Relaxed structures: Pm-3m HoRh(110) on Pm-3m YPd3(110)

3 cells of HoRh(110) on 2 of YPd3(110), with [1-11] along [1-10]; the film is strained by −1.2% and −1.2% in the plane and +1.4% along its normal. The learned potential PET-MAD placed the film on the substrate, for up to three pairs of terminations. DFT then relaxed up to 6 Å on each side of the interface, with the rest of the substrate held and the rest of the film rigid, and the same atoms of each slab alone.

The interface (15 Ho, 24 Pd, 15 Rh and 8 Y atoms), relaxed in r2SCAN+rVV10:
62
Lattice="0 5.7742 0 -8.1659 0 0 0 0 35.84" pbc="T T F"
Y -4.082 0.006 6.976
Y 0.001 0.006 6.976
Pd -8.165 2.888 7.032
Pd -4.082 2.888 7.032
Pd -6.124 1.43 8.291
Pd -2.042 1.43 8.291
Pd -6.123 4.348 8.291
Pd -2.04 4.348 8.291
Pd -8.164 0.004 9.755
Pd -4.082 0.004 9.755
Y -4.085 2.89 9.812
Y -0.002 2.89 9.812
Pd -6.124 1.442 11.232
Pd -2.041 1.442 11.232
Pd -6.125 4.334 11.231
Pd -2.042 4.334 11.231
Y -4.082 0.002 12.664
Pd -4.08 2.885 12.684
Pd -0.002 2.882 12.67
Y -0.001 5.772 12.666
Pd -6.118 1.45 14.109
Pd -2.051 1.441 14.114
Pd -6.114 4.314 14.096
Pd -2.056 4.317 14.076
Y -8.138 2.883 15.529
Pd -4.079 0.048 15.603
Y -4.101 2.871 15.604
Pd -0.024 5.746 15.563
Pd -2.099 4.424 16.812
Pd -6.18 1.28 16.924
Pd -1.905 1.484 16.919
Pd -6.139 4.405 16.889
Ho -3.47 0.391 18.692
Ho -0.366 4.81 18.772
Rh -3.077 3.288 19.024
Rh -0.345 1.882 19.062
Ho -5.817 2.79 19.074
Rh -5.998 5.663 19.297
Ho -1.805 2.636 21.283
Ho -7.296 0.789 21.444
Rh -4.516 1.676 21.421
Rh -7.252 3.687 21.422
Ho -4.487 4.589 21.441
Rh -1.821 5.533 21.355
Ho -3.167 0.75 23.798
Rh -0.445 1.712 23.798
Ho -5.889 2.675 23.798
Rh -3.167 3.637 23.798
Ho -0.445 4.599 23.798
Rh -5.889 5.561 23.798
Ho -7.251 0.749 26.239
Ho -1.807 2.674 26.239
Ho -4.529 4.599 26.239
Rh -4.53 1.712 26.326
Rh -7.252 3.637 26.326
Rh -1.808 5.562 26.326
Rh -0.45 1.709 28.488
Rh -3.171 3.634 28.488
Rh -5.894 5.558 28.488
Ho -3.168 0.754 28.77
Ho -5.89 2.679 28.77
Ho -0.446 4.604 28.77

The strained slab of Pm-3m HoRh(110) alone (15 Ho and 15 Rh atoms), relaxed in r2SCAN+rVV10:
30
Lattice="0 5.7742 0 -8.1659 0 0 0 0 23.04" pbc="T T F"
Ho -3.174 0.736 6.632
Ho -5.896 2.661 6.632
Ho -0.452 4.586 6.632
Rh -0.453 1.697 6.915
Rh -3.175 3.622 6.915
Rh -5.897 5.546 6.915
Ho -7.257 0.735 9.112
Rh -4.535 1.698 9.067
Ho -1.813 2.66 9.112
Rh -7.257 3.623 9.067
Ho -4.535 4.585 9.112
Rh -1.813 5.547 9.067
Ho -3.174 0.735 11.518
Rh -0.452 1.697 11.518
Ho -5.896 2.66 11.518
Rh -3.174 3.622 11.518
Ho -0.452 4.584 11.518
Rh -5.896 5.547 11.518
Ho -7.258 0.734 13.959
Rh -4.536 1.697 14.046
Ho -1.814 2.659 13.959
Rh -7.258 3.622 14.046
Ho -4.536 4.584 13.959
Rh -1.815 5.547 14.046
Rh -0.456 1.694 16.209
Rh -3.178 3.619 16.209
Rh -5.9 5.543 16.209
Ho -3.175 0.739 16.491
Ho -5.897 2.664 16.491
Ho -0.453 4.589 16.491

The interface (15 Ho, 24 Pd, 15 Rh and 8 Y atoms), relaxed in r2SCAN+rVV10:
62
Lattice="0 5.7742 0 -8.1659 0 0 0 0 35.84" pbc="T T F"
Pd -6.125 1.083 6.584
Pd -2.042 1.083 6.584
Y -8.165 2.859 7.681
Y -4.082 2.859 7.681
Pd -8.165 5.712 7.918
Pd -4.082 5.712 7.918
Pd -6.125 4.304 9.183
Pd -2.042 4.304 9.183
Pd -6.124 1.471 9.251
Pd -2.041 1.471 9.251
Pd -4.083 2.91 10.621
Pd 0 2.91 10.621
Y -4.083 0.005 10.687
Y 0 0.005 10.687
Pd -6.124 1.444 12.095
Pd -2.042 1.444 12.095
Pd -6.124 4.331 12.095
Pd -2.042 4.331 12.095
Y -4.056 2.901 13.494
Pd -8.136 5.771 13.533
Pd -4.101 0.006 13.554
Y -0.015 2.905 13.597
Pd -2.068 1.329 14.86
Pd -6.071 1.524 14.943
Pd -2.091 4.321 14.975
Pd -6.05 4.399 14.974
Y -7.998 5.742 16.283
Y -4.156 0.313 16.581
Pd -4.196 3.135 16.594
Pd -7.04 2.847 17.121
Pd -1.541 2.151 17.267
Pd -1.958 4.724 17.624
Ho -6.047 4.467 19.215
Rh -6.043 1.518 19.339
Ho -3.329 2.66 19.302
Ho -0.602 0.709 19.459
Rh -0.461 3.548 19.523
Rh -3.483 5.587 19.58
Ho -4.714 0.729 21.791
Rh -1.97 1.687 21.804
Ho -7.375 2.629 21.782
Rh -4.694 3.619 21.776
Ho -1.972 4.553 21.789
Rh -7.385 5.491 21.789
Ho -0.602 0.714 24.194
Rh -6.046 1.677 24.194
Ho -3.324 2.639 24.194
Rh -0.602 3.601 24.194
Ho -6.046 4.564 24.194
Rh -3.324 5.526 24.194
Ho -4.686 0.714 26.635
Ho -7.408 2.639 26.635
Ho -1.964 4.563 26.635
Rh -1.964 1.677 26.722
Rh -4.686 3.602 26.722
Rh -7.408 5.526 26.722
Rh -6.05 1.673 28.885
Rh -0.606 3.598 28.885
Rh -3.328 5.523 28.885
Ho -0.603 0.719 29.167
Ho -3.325 2.643 29.167
Ho -6.047 4.568 29.167

The interface (15 Ho, 24 Pd, 15 Rh and 8 Y atoms), relaxed in r2SCAN+rVV10:
62
Lattice="0 5.7742 0 -8.1659 0 0 0 0 35.84" pbc="T T F"
Pd -6.122 1.4 6.82
Pd -2.039 1.4 6.82
Pd -6.124 4.382 6.821
Pd -2.041 4.382 6.821
Pd -8.163 0.005 8.126
Pd -4.08 0.005 8.126
Y -8.165 2.891 8.076
Y -4.082 2.891 8.076
Pd -6.124 1.462 9.58
Pd -2.041 1.462 9.58
Pd -6.124 4.317 9.579
Pd -2.041 4.317 9.579
Y -4.082 0.002 10.955
Y 0.001 0.002 10.955
Pd -4.083 2.89 11.001
Pd 0 2.89 11.001
Pd -6.122 1.442 12.437
Pd -2.043 1.436 12.426
Pd -6.131 4.336 12.44
Pd -2.039 4.342 12.43
Y -4.074 2.901 13.811
Y -0.013 2.877 13.82
Pd -8.144 0.013 13.871
Pd -4.109 5.761 13.871
Pd -2.059 1.392 15.283
Pd -6.051 1.489 15.348
Pd -2.024 4.372 15.292
Pd -6.209 4.278 15.361
Y -8.055 0.256 16.646
Y -4.215 5.525 16.649
Pd -3.837 2.69 16.83
Pd -0.25 3.086 16.877
Ho -6.042 2.874 18.576
Rh -6.011 0.002 19.11
Ho -3.146 1.18 19.23
Rh -3.346 4.053 19.206
Rh -0.487 1.709 19.27
Ho -0.664 4.598 19.311
Ho -7.299 0.973 21.495
Rh -4.628 1.938 21.544
Ho -4.689 4.784 21.459
Rh -7.367 3.817 21.57
Rh -1.923 5.766 21.598
Ho -1.926 2.871 21.679
Ho -3.279 0.951 23.963
Rh -0.557 1.913 23.963
Ho -6.001 2.876 23.963
Rh -3.279 3.838 23.963
Ho -0.557 4.801 23.963
Rh -6.001 5.763 23.963
Ho -7.363 0.951 26.404
Ho -1.919 2.875 26.404
Ho -4.641 4.8 26.404
Rh -4.642 1.914 26.491
Rh -7.364 3.838 26.491
Rh -1.92 5.763 26.491
Rh -0.562 1.91 28.654
Rh -3.284 3.835 28.654
Rh -6.005 5.76 28.654
Ho -3.28 0.956 28.936
Ho -6.002 2.88 28.936
Ho -0.558 4.805 28.936
